Relaxed structures from a DFT study of Ga on Ir's site in Ir (Fm-3m)

They can include metastable forms and reference structures, such as a clean host or a free molecule. Learned potentials proposed many of the starting structures, and made any amorphous part.

A periodic cell (GaIr215), relaxed in r2SCAN:
216
Lattice="0 11.5368 11.5368 11.5368 0 11.5368 11.5368 11.5368 0" pbc="T T T"
Ga 0 0 0
Ir 1.924 1.924 0
Ir 3.854 3.854 0
Ir 5.768 5.768 0
Ir 7.683 7.683 0
Ir 9.613 9.613 0
Ir 1.924 0 1.924
Ir 0 1.924 1.924
Ir 3.844 1.924 1.924
Ir 1.924 3.844 1.924
Ir 5.77 3.846 1.924
Ir 3.846 5.77 1.924
Ir 7.691 5.767 1.924
Ir 5.767 7.691 1.924
Ir 9.613 7.693 1.924
Ir 7.693 9.613 1.924
Ir 11.537 9.613 1.924
Ir 9.613 11.537 1.924
Ir 1.924 1.924 3.844
Ir 5.77 1.924 3.846
Ir 3.844 3.844 3.844
Ir 7.691 3.846 3.846
Ir 1.924 5.77 3.846
Ir 5.768 5.768 3.846
Ir 9.612 5.767 3.846
Ir 3.846 7.691 3.846
Ir 7.693 7.693 3.844
Ir 5.767 9.612 3.846
Ir 9.613 9.613 3.844
Ir 11.537 11.537 3.835
Ir 3.854 0 3.854
Ir 0 3.854 3.854
Ir 11.537 7.683 3.854
Ir 7.683 11.537 3.854
Ir 5.768 0 5.768
Ir 3.846 1.924 5.77
Ir 7.691 1.924 5.767
Ir 1.924 3.846 5.77
Ir 5.768 3.846 5.768
Ir 9.612 3.846 5.767
Ir 0 5.768 5.768
Ir 3.846 5.768 5.768
Ir 7.691 5.768 5.768
Ir 11.537 5.768 5.768
Ir 1.924 7.691 5.767
Ir 5.768 7.691 5.768
Ir 9.612 7.691 5.77
Ir 13.461 7.691 5.77
Ir 3.846 9.612 5.767
Ir 7.691 9.612 5.77
Ir 11.537 9.614 5.766
Ir 15.382 9.612 5.77
Ir 5.768 11.537 5.768
Ir 9.614 11.537 5.766
Ir 13.459 11.537 5.766
Ir 7.691 13.461 5.77
Ir 11.537 13.459 5.766
Ir 9.612 15.382 5.77
Ir 7.683 0 7.683
Ir 5.767 1.924 7.691
Ir 9.613 1.924 7.693
Ir 3.846 3.846 7.691
Ir 7.693 3.844 7.693
Ir 11.537 3.854 7.683
Ir 1.924 5.767 7.691
Ir 5.768 5.768 7.691
Ir 9.612 5.77 7.691
Ir 13.461 5.77 7.691
Ir 0 7.683 7.683
Ir 3.844 7.693 7.693
Ir 7.691 7.691 7.691
Ir 11.537 7.692 7.692
Ir 15.383 7.691 7.691
Ir 1.924 9.613 7.693
Ir 5.77 9.612 7.691
Ir 9.614 9.614 7.691
Ir 13.459 9.614 7.691
Ir 17.304 9.612 7.691
Ir 3.854 11.537 7.683
Ir 7.692 11.537 7.692
Ir 11.537 11.537 7.691
Ir 15.381 11.537 7.692
Ir 5.77 13.461 7.691
Ir 9.614 13.459 7.691
Ir 13.459 13.459 7.691
Ir 7.691 15.383 7.691
Ir 11.537 15.381 7.692
Ir 9.612 17.304 7.691
Ir 9.613 0 9.613
Ir 7.693 1.924 9.613
Ir 11.537 1.924 9.613
Ir 5.767 3.846 9.612
Ir 9.613 3.844 9.613
Ir 3.846 5.767 9.612
Ir 7.691 5.77 9.612
Ir 11.537 5.766 9.614
Ir 15.382 5.77 9.612
Ir 1.924 7.693 9.613
Ir 5.77 7.691 9.612
Ir 9.614 7.691 9.614
Ir 13.459 7.691 9.614
Ir 17.304 7.691 9.612
Ir 0 9.613 9.613
Ir 3.844 9.613 9.613
Ir 7.691 9.614 9.614
Ir 11.537 9.614 9.614
Ir 15.383 9.614 9.614
Ir 1.924 11.537 9.613
Ir 5.766 11.537 9.614
Ir 9.614 11.537 9.614
Ir 13.46 11.537 9.614
Ir 17.308 11.537 9.614
Ir 7.691 13.459 9.614
Ir 11.537 13.46 9.614
Ir 15.383 13.459 9.614
Ir 5.77 15.382 9.612
Ir 9.614 15.383 9.614
Ir 13.459 15.383 9.614
Ir 7.691 17.304 9.612
Ir 11.537 17.308 9.614
Ir 9.613 1.924 11.537
Ir 11.537 3.835 11.537
Ir 7.683 3.854 11.537
Ir 5.768 5.768 11.537
Ir 9.614 5.766 11.537
Ir 13.459 5.766 11.537
Ir 3.854 7.683 11.537
Ir 7.692 7.692 11.537
Ir 11.537 7.691 11.537
Ir 15.381 7.692 11.537
Ir 1.924 9.613 11.537
Ir 5.766 9.614 11.537
Ir 9.614 9.614 11.537
Ir 13.46 9.614 11.537
Ir 17.308 9.614 11.537
Ir 3.835 11.537 11.537
Ir 7.691 11.537 11.537
Ir 11.537 11.537 11.537
Ir 15.383 11.537 11.537
Ir 19.238 11.537 11.537
Ir 5.766 13.459 11.537
Ir 9.614 13.46 11.537
Ir 13.46 13.46 11.537
Ir 17.308 13.459 11.537
Ir 7.692 15.381 11.537
Ir 11.537 15.383 11.537
Ir 15.381 15.381 11.537
Ir 9.614 17.308 11.537
Ir 13.459 17.308 11.537
Ir 11.537 19.238 11.537
Ir 7.691 5.77 13.461
Ir 11.537 5.766 13.459
Ir 5.77 7.691 13.461
Ir 9.614 7.691 13.459
Ir 13.459 7.691 13.459
Ir 7.691 9.614 13.459
Ir 11.537 9.614 13.46
Ir 15.383 9.614 13.459
Ir 5.766 11.537 13.459
Ir 9.614 11.537 13.46
Ir 13.46 11.537 13.46
Ir 17.308 11.537 13.459
Ir 7.691 13.459 13.459
Ir 11.537 13.46 13.46
Ir 15.383 13.459 13.459
Ir 19.23 13.461 13.461
Ir 9.614 15.383 13.459
Ir 13.459 15.383 13.459
Ir 17.304 15.382 13.461
Ir 21.15 15.38 13.461
Ir 11.537 17.308 13.459
Ir 15.382 17.304 13.461
Ir 13.461 19.23 13.461
Ir 15.38 21.15 13.461
Ir 9.612 5.77 15.382
Ir 7.691 7.691 15.383
Ir 11.537 7.692 15.381
Ir 5.77 9.612 15.382
Ir 9.614 9.614 15.383
Ir 13.459 9.614 15.383
Ir 7.692 11.537 15.381
Ir 11.537 11.537 15.383
Ir 15.381 11.537 15.381
Ir 9.614 13.459 15.383
Ir 13.459 13.459 15.383
Ir 17.304 13.461 15.382
Ir 21.15 13.461 15.38
Ir 11.537 15.381 15.381
Ir 15.383 15.383 15.383
Ir 19.23 15.381 15.381
Ir 13.461 17.304 15.382
Ir 17.305 17.305 15.383
Ir 15.381 19.23 15.381
Ir 13.461 21.15 15.38
Ir 9.612 7.691 17.304
Ir 7.691 9.612 17.304
Ir 11.537 9.614 17.308
Ir 9.614 11.537 17.308
Ir 13.459 11.537 17.308
Ir 11.537 13.459 17.308
Ir 15.382 13.461 17.304
Ir 13.461 15.382 17.304
Ir 17.305 15.383 17.305
Ir 15.383 17.305 17.305
Ir 19.228 17.305 17.305
Ir 17.305 19.228 17.305
Ir 11.537 11.537 19.238
Ir 13.461 13.461 19.23
Ir 15.381 15.381 19.23
Ir 17.305 17.305 19.228
Ir 19.23 19.23 19.23
Ir 21.15 21.15 19.23
Ir 15.38 13.461 21.15
Ir 13.461 15.38 21.15
Ir 21.15 19.23 21.15
Ir 19.23 21.15 21.15
